Relaxed structures: Pm-3m BaZrO3(110) on Fd-3m ZnCr2O4(110)

2 cells of BaZrO3(110) on 1 of ZnCr2O4(110), with [1-10] along [1-10]; the film is strained by −0.6% and −1.7% in the plane and +0.8% along its normal. The learned potential PET-MAD placed the film on the substrate, for up to three pairs of terminations. DFT then relaxed up to 6 Å on each side of the interface, with the rest of the substrate held and the rest of the film rigid, and the same atoms of each slab alone.

The interface (14 Ba, 28 Cr, 98 O, 14 Zn and 14 Zr atoms), relaxed in r2SCAN+rVV10:
168
Lattice="5.899 0 0 0 8.2434 0 0 0 56" pbc="T T F"
O 0.013 5.864 7.248
O 0.001 2.295 7.649
Cr 0.004 4.18 7.682
Zn 0.002 7.149 8.667
O 1.529 0.111 8.982
O 4.374 0.111 8.98
O 1.392 3.936 9.021
O 4.508 3.94 9.016
Cr 1.342 1.935 9.056
Cr 4.558 1.937 9.053
Zn 2.95 4.939 9.272
O 2.952 1.991 10.163
Cr 2.953 8.187 10.246
O 5.898 2.176 10.424
Cr 0 4.127 10.511
O 0 6.064 10.548
O 2.95 6.27 10.567
Zn 2.949 3.043 11.88
O 1.359 4.211 11.921
O 4.539 4.211 11.92
Cr 1.462 6.216 11.903
Cr 4.438 6.215 11.904
O 1.643 8.156 11.888
O 4.256 8.156 11.888
Zn 0 0.934 11.956
O 0 6.109 13.231
O 2.95 6.256 13.231
Cr 2.95 0 13.371
Cr 0 4.122 13.371
O 2.95 1.987 13.512
O 0 2.135 13.512
O 1.615 0.074 14.846
O 4.284 0.074 14.846
Cr 1.475 2.061 14.846
Cr 4.424 2.061 14.846
O 1.334 4.048 14.846
O 4.565 4.048 14.846
Zn 2.95 5.152 14.846
Zn 0 7.213 14.846
O 2.95 1.987 16.18
O 0 2.135 16.18
Cr 2.95 0 16.321
Cr 0 4.122 16.321
O 0 6.109 16.461
O 2.95 6.256 16.461
Zn 0 1.03 17.796
Zn 2.95 3.091 17.796
O 1.334 4.196 17.796
O 4.565 4.196 17.796
Cr 1.475 6.183 17.796
Cr 4.424 6.183 17.796
O 1.615 8.17 17.796
O 4.284 8.17 17.796
O 0 6.109 19.13
O 2.95 6.256 19.13
Cr 2.95 0 19.27
Cr 0 4.122 19.27
O 2.95 1.987 19.411
O 0 2.135 19.411
O 1.615 0.074 20.745
O 4.284 0.074 20.745
Cr 1.475 2.061 20.745
Cr 4.424 2.061 20.745
O 1.334 4.048 20.745
O 4.565 4.048 20.745
Zn 2.95 5.152 20.745
Zn 0 7.213 20.745
O 2.95 1.987 22.079
O 0 2.135 22.079
Cr 2.95 0 22.22
Cr 0 4.122 22.22
O 0 6.109 22.36
O 2.95 6.256 22.36
Zn 0.001 1.014 23.704
Zn 2.95 3.081 23.692
O 1.338 4.191 23.669
O 4.553 4.195 23.676
Cr 1.481 6.192 23.684
Cr 4.422 6.193 23.683
O 1.629 8.171 23.703
O 4.282 8.168 23.696
O 0.003 6.086 24.988
O 2.956 6.271 25.032
Cr 0.002 4.113 25.099
Cr 2.957 0.01 25.24
O 2.949 2.007 25.343
O 5.864 2.145 25.329
O 1.398 4.056 26.51
Zn 0.033 7.285 26.504
O 1.58 0.125 26.582
O 4.343 0.142 26.634
Cr 1.48 2.022 26.63
O 4.585 4.085 26.629
Cr 4.383 2.079 26.66
Zn 3 5.3 26.694
Cr 0.169 4.232 27.877
O 5.871 2.197 28.03
O 2.838 2.133 28.148
O 5.816 6.099 28.141
O 2.863 5.98 28.477
Ba 4.146 8.145 29.214
O 1.058 4.11 29.627
Zr 1.286 1.996 29.717
Zr 1.282 6.239 29.715
O 1.359 0.002 29.854
Ba 3.999 4.113 29.896
O 5.652 2.016 31.125
O 2.68 2.193 31.198
O 5.599 6.179 31.15
O 2.615 6.016 31.308
Zr 4.201 2.023 32.678
Ba 1.21 4.116 32.733
O 4.244 4.092 32.711
Zr 4.189 6.179 32.673
Ba 1.237 8.207 32.704
O 4.128 8.229 32.725
O 2.713 2.038 34.177
O 5.662 2.038 34.177
O 2.713 6.16 34.177
O 5.662 6.16 34.177
Zr 1.238 2.038 35.672
O 1.238 4.099 35.672
Ba 4.188 4.099 35.672
Zr 1.238 6.16 35.672
O 1.238 8.221 35.672
Ba 4.188 8.221 35.672
O 2.713 2.038 37.167
O 5.662 2.038 37.167
O 2.713 6.16 37.167
O 5.662 6.16 37.167
Zr 4.188 2.038 38.661
Ba 1.238 4.099 38.661
O 4.188 4.099 38.661
Zr 4.188 6.16 38.661
Ba 1.238 8.221 38.661
O 4.188 8.221 38.661
O 2.713 2.038 40.156
O 5.662 2.038 40.156
O 2.713 6.16 40.156
O 5.662 6.16 40.156
Zr 1.238 2.038 41.651
O 1.238 4.099 41.651
Ba 4.188 4.099 41.651
Zr 1.238 6.16 41.651
O 1.238 8.221 41.651
Ba 4.188 8.221 41.651
O 2.713 2.038 43.146
O 5.662 2.038 43.146
O 2.713 6.16 43.146
O 5.662 6.16 43.146
Ba 1.246 4.101 44.606
Ba 1.246 8.222 44.606
Zr 4.227 2.04 44.655
O 4.158 4.101 44.656
Zr 4.227 6.162 44.655
O 4.158 8.223 44.656
O 2.549 2.037 45.98
O 2.549 6.159 45.98
O 5.563 2.04 46.236
O 5.563 6.162 46.236
Zr 1.471 2.04 47.631
Zr 1.471 6.162 47.631
Ba 4.258 4.103 47.667
Ba 4.258 8.225 47.667
O 1.043 4.102 47.811
O 1.043 8.224 47.811
O 3.074 2.04 48.69
O 3.074 6.162 48.69

The strained slab of Pm-3m BaZrO3(110) alone (14 Ba, 42 O and 14 Zr atoms), relaxed in r2SCAN+rVV10:
70
Lattice="5.899 0 0 0 8.2434 0 0 0 33.6" pbc="T T F"
O 2.721 2.037 6.777
O 2.721 6.159 6.777
O 0.701 4.098 7.659
O 0.704 8.219 7.661
Zr 1.123 2.037 7.84
Ba 3.916 4.098 7.78
Zr 1.123 6.158 7.84
Ba 3.916 8.219 7.778
O 5.227 2.036 9.225
O 5.227 6.159 9.224
O 2.212 2.039 9.489
O 2.211 6.156 9.489
Zr 3.889 2.037 10.807
O 3.833 4.098 10.813
Zr 3.889 6.158 10.807
O 3.83 8.219 10.812
Ba 0.909 4.097 10.857
Ba 0.91 8.22 10.856
O 2.379 2.036 12.317
O 5.329 2.036 12.317
O 2.379 6.158 12.317
O 5.329 6.158 12.317
Zr 0.904 2.036 13.811
O 0.904 4.097 13.811
Ba 3.854 4.097 13.811
Zr 0.904 6.158 13.811
O 0.904 8.219 13.811
Ba 3.854 8.219 13.811
O 2.379 2.036 15.306
O 5.329 2.036 15.306
O 2.379 6.158 15.306
O 5.329 6.158 15.306
Zr 3.854 2.036 16.801
Ba 0.904 4.097 16.801
O 3.854 4.097 16.801
Zr 3.854 6.158 16.801
Ba 0.904 8.219 16.801
O 3.854 8.219 16.801
O 2.379 2.036 18.296
O 5.329 2.036 18.296
O 2.379 6.158 18.296
O 5.329 6.158 18.296
Zr 0.904 2.036 19.791
O 0.904 4.097 19.791
Ba 3.854 4.097 19.791
Zr 0.904 6.158 19.791
O 0.904 8.219 19.791
Ba 3.854 8.219 19.791
O 2.379 2.036 21.285
O 5.329 2.036 21.285
O 2.379 6.158 21.285
O 5.329 6.158 21.285
Ba 0.912 4.098 22.746
Ba 0.912 8.22 22.746
Zr 3.893 2.038 22.794
O 3.824 4.099 22.796
Zr 3.893 6.16 22.794
O 3.824 8.22 22.796
O 2.215 2.035 24.12
O 2.215 6.157 24.12
O 5.229 2.038 24.375
O 5.229 6.16 24.375
Zr 1.137 2.038 25.771
Ba 3.924 4.101 25.807
Zr 1.137 6.16 25.771
Ba 3.924 8.222 25.807
O 0.709 4.1 25.951
O 0.709 8.221 25.951
O 2.74 2.038 26.829
O 2.74 6.159 26.829
